Relaxed crystal structures

Na3AuSe2 (R-3c), relaxed in HSEsol:
{"group": "R-3c", "cell": {"a": 7.863, "c": 17.138}, "sites": [["Na", "18e", 0.2906, 0, 0.25], ["Au", "6b", 0, 0, 0], ["Se", "12c", 0, 0, 0.1403]]}

NaInSe2 (R-3m), relaxed in HSEsol:
{"group": "R-3m", "cell": {"a": 3.953, "c": 20.778}, "sites": [["Na", "3a", 0, 0, 0], ["In", "3b", 0, 0, 0.5], ["Se", "6c", 0, 0, 0.2399]]}

NaInSe2 (I4/mcm), relaxed in HSEsol:
{"group": "I4/mcm", "cell": {"a": 7.638, "c": 6.754}, "sites": [["Na", "4a", 0, 0, 0.25], ["In", "4b", 0, 0.5, 0.25], ["Se", "8h", 0.1821, 0.6821, 0]]}

NaTlSe2 (I4/mcm), relaxed in HSEsol:
{"group": "I4/mcm", "cell": {"a": 7.659, "c": 6.887}, "sites": [["Na", "4a", 0, 0, 0.25], ["Tl", "4b", 0, 0.5, 0.25], ["Se", "8h", 0.1865, 0.6865, 0]]}

NaAuSe2 (P4/mbm), relaxed in HSEsol:
{"group": "P4/mbm", "cell": {"a": 7.303, "c": 3.59}, "sites": [["Na", "2a", 0, 0, 0], ["Au", "2d", 0, 0.5, 0], ["Se", "4h", 0.1631, 0.6631, 0.5]]}

Na2Se2 (P63/mmc), relaxed in HSEsol:
{"group": "P6_3/mmc", "cell": {"a": 4.643, "c": 10.615}, "sites": [["Na", "2a", 0, 0, 0], ["Na", "2c", "1/3", "2/3", 0.25], ["Se", "4f", "1/3", "2/3", 0.6363]]}

NaTlSe2 (I-42d), relaxed in HSEsol:
{"group": "I-42d", "cell": {"a": 6.704, "c": 11.053}, "sites": [["Na", "4a", 0, 0, 0], ["Tl", "4b", 0, 0, 0.5], ["Se", "8d", 0.2795, 0.25, 0.125]]}

NaTlSe2 (R-3m), relaxed in HSEsol:
{"group": "R-3m", "cell": {"a": 4.031, "c": 20.905}, "sites": [["Na", "3a", 0, 0, 0], ["Tl", "3b", 0, 0, 0.5], ["Se", "6c", 0, 0, 0.2418]]}
